Relaxed structures from a DFT study of Ga on Si's site next to interstitial Fe in Si (Fd-3m)

They can include metastable forms, forms that only their symmetry keeps from distorting, and reference structures, such as a clean host or a free molecule. Many lattices were held, and may come from another functional. Learned potentials proposed many of the starting structures, and made any amorphous part.

A supercell with the defect (1 Fe, 1 Ga and 215 Si atoms, charge +1, net moment 4 μB), relaxed in HSE06:
217
Lattice="16.3327 0 0 0 0 16.3327 0 -16.3327 0" pbc="T T T"
Si 11.568 -15.651 0.678
Si 0.684 -15.649 0.679
Si 6.132 -15.649 0.686
Si 3.406 -12.927 0.683
Si 8.848 -12.928 0.679
Si 14.291 -12.93 0.68
Si 0.683 -10.201 0.686
Si 6.126 -10.207 0.681
Si 11.569 -10.206 0.677
Si 3.405 -7.485 0.679
Si 8.847 -7.486 0.68
Si 14.291 -7.49 0.682
Si 0.682 -4.764 0.678
Si 6.127 -4.764 0.677
Si 11.567 -4.766 0.68
Si 3.403 -2.042 0.68
Si 8.843 -2.042 0.682
Si 14.291 -2.041 0.679
Si 4.767 -14.289 2.042
Si 10.208 -14.29 2.038
Si 15.655 -14.29 2.04
Si 2.044 -11.566 2.042
Si 7.486 -11.569 2.041
Si 12.931 -11.565 2.036
Si 4.764 -8.846 2.041
Si 10.207 -8.849 2.04
Si 15.651 -8.847 2.041
Si 2.043 -6.124 2.038
Si 7.484 -6.126 2.04
Si 12.927 -6.127 2.04
Si 4.768 -3.402 2.036
Si 10.205 -3.406 2.04
Si 15.652 -3.403 2.037
Si 2.043 -0.677 2.04
Si 7.486 -0.681 2.041
Si 12.93 -0.681 2.037
Si 3.405 -15.65 3.4
Si 14.291 -15.654 3.396
Si 8.839 -15.646 3.393
Si 0.682 -12.928 3.4
Si 6.125 -12.928 3.403
Si 11.565 -12.92 3.392
Si 3.405 -10.208 3.403
Si 8.846 -10.207 3.401
Si 14.291 -10.206 3.4
Si 0.687 -7.494 3.393
Si 6.125 -7.487 3.401
Si 11.568 -7.488 3.401
Si 3.413 -4.768 3.392
Si 8.845 -4.765 3.401
Si 14.292 -4.764 3.396
Si 0.679 -2.041 3.396
Si 6.127 -2.041 3.4
Si 11.569 -2.041 3.395
Si 12.945 -14.27 4.743
Si 15.642 -6.144 4.743
Si 2.063 -3.388 4.743
Si 10.189 -0.691 4.743
Si 2.046 -14.286 4.759
Si 7.485 -14.289 4.763
Si 4.765 -11.568 4.765
Si 10.208 -11.567 4.762
Si 15.656 -11.562 4.757
Si 2.044 -8.848 4.763
Si 7.484 -8.849 4.763
Si 12.928 -8.849 4.761
Si 4.766 -6.125 4.762
Si 10.2 -6.133 4.759
Si 7.484 -3.405 4.761
Si 12.916 -3.417 4.759
Si 4.771 -0.676 4.757
Si 15.663 -0.67 4.763
Si 0.688 -15.645 6.122
Si 6.125 -15.649 6.124
Si 11.517 -15.598 6.056
Si 3.404 -12.929 6.125
Si 8.842 -12.923 6.12
Si 14.296 -12.918 6.12
Si 0.684 -10.208 6.124
Si 6.124 -10.208 6.123
Si 11.567 -10.208 6.124
Si 3.409 -7.491 6.12
Si 8.843 -7.489 6.125
Si 14.291 -7.492 6.125
Si 0.735 -4.816 6.056
Si 6.125 -4.765 6.124
Si 11.559 -4.774 6.121
Si 3.415 -2.037 6.12
Si 8.841 -2.042 6.125
Si 14.288 -2.045 6.102
Si 15.694 -3.498 7.428
Si 12.835 -0.638 7.428
Si 4.761 -14.293 7.486
Si 10.197 -14.277 7.495
Si 15.651 -14.288 7.471
Si 2.04 -11.572 7.486
Si 7.482 -11.568 7.486
Si 12.931 -11.566 7.485
Si 4.765 -8.851 7.486
Si 10.204 -8.851 7.484
Si 15.652 -8.852 7.485
Si 2.055 -6.136 7.495
Si 7.482 -6.129 7.483
Si 12.914 -6.137 7.478
Si 4.767 -3.402 7.485
Si 10.196 -3.418 7.478
Si 2.045 -0.682 7.471
Si 7.481 -0.681 7.485
Si 8.841 -15.653 8.846
Si 14.271 -15.634 8.813
Si 6.123 -12.93 8.847
Si 11.568 -12.921 8.849
Si 3.402 -10.21 8.847
Si 8.844 -10.209 8.847
Si 14.292 -10.21 8.848
Si 0.68 -7.492 8.846
Si 6.124 -7.489 8.847
Si 11.563 -7.497 8.849
Si 3.412 -4.765 8.849
Si 8.836 -4.769 8.849
Si 14.293 -4.803 8.846
Si 0.699 -2.062 8.813
Si 6.123 -2.041 8.849
Si 11.53 -2.039 8.846
Fe 14.415 -1.918 8.811
Si 3.401 -15.655 8.85
Si 0.678 -12.932 8.85
Si 2.076 -14.256 10.209
Si 7.483 -14.289 10.21
Si 12.922 -14.295 10.204
Si 4.778 -11.555 10.208
Si 10.204 -11.566 10.21
Si 15.653 -11.569 10.209
Si 12.929 -8.851 10.209
Si 2.044 -8.85 10.21
Si 7.486 -8.847 10.207
Si 4.767 -6.129 10.21
Si 10.19 -6.143 10.202
Si 15.663 -6.135 10.224
Si 2.037 -3.411 10.204
Si 7.481 -3.404 10.209
Si 12.9 -3.433 10.239
Si 4.764 -0.68 10.209
Si 10.198 -0.669 10.224
Ga 15.743 -0.59 10.357
Si 6.124 -15.651 11.57
Si 11.568 -15.65 11.577
Si 3.427 -12.906 11.572
Si 8.845 -12.929 11.571
Si 14.296 -12.935 11.566
Si 0.681 -10.209 11.57
Si 6.131 -10.201 11.571
Si 11.568 -10.21 11.571
Si 3.404 -7.487 11.571
Si 8.839 -7.494 11.574
Si 14.288 -7.493 11.572
Si 0.683 -4.764 11.577
Si 6.123 -4.764 11.571
Si 11.533 -4.799 11.584
Si 14.262 -2.071 11.616
Si 3.398 -2.037 11.566
Si 8.84 -2.044 11.572
Si 0.782 -15.551 11.663
Si 4.769 -14.287 12.932
Si 10.205 -14.289 12.934
Si 2.045 -11.564 12.932
Si 7.487 -11.567 12.932
Si 12.931 -11.575 12.926
Si 15.653 -8.85 12.933
Si 4.766 -8.846 12.932
Si 10.208 -8.849 12.931
Si 2.044 -6.128 12.934
Si 7.484 -6.125 12.931
Si 12.934 -6.131 12.936
Si 4.758 -3.402 12.926
Si 10.202 -3.398 12.936
Si 15.65 -3.419 12.943
Si 7.483 -0.679 12.933
Si 12.914 -0.683 12.943
Si 15.658 -14.259 12.963
Si 2.073 -0.675 12.963
Si 8.846 -15.652 14.293
Si 14.294 -15.653 14.29
Si 3.427 -15.648 14.313
Si 0.685 -12.906 14.313
Si 6.128 -12.928 14.293
Si 11.57 -12.93 14.292
Si 3.405 -10.205 14.293
Si 8.848 -10.208 14.293
Si 14.291 -10.211 14.29
Si 0.68 -7.487 14.293
Si 6.125 -7.484 14.293
Si 11.566 -7.488 14.292
Si 3.403 -4.763 14.292
Si 8.844 -4.766 14.292
Si 14.292 -4.773 14.303
Si 0.68 -2.038 14.29
Si 6.122 -2.042 14.29
Si 11.56 -2.041 14.303
Si 12.931 -8.848 15.649
Si 7.484 -3.402 15.649
Si 2.047 -14.286 15.655
Si 7.488 -14.289 15.653
Si 12.931 -14.292 15.651
Si 4.766 -11.567 15.652
Si 10.209 -11.569 15.652
Si 15.652 -11.556 15.666
Si 2.043 -8.845 15.653
Si 7.486 -8.847 15.652
Si 4.764 -6.124 15.652
Si 10.207 -6.126 15.652
Si 15.653 -6.132 15.659
Si 2.041 -3.401 15.651
Si 12.929 -3.404 15.654
Si 4.777 -0.68 15.666
Si 10.201 -0.68 15.659
Si 15.654 -0.679 15.653
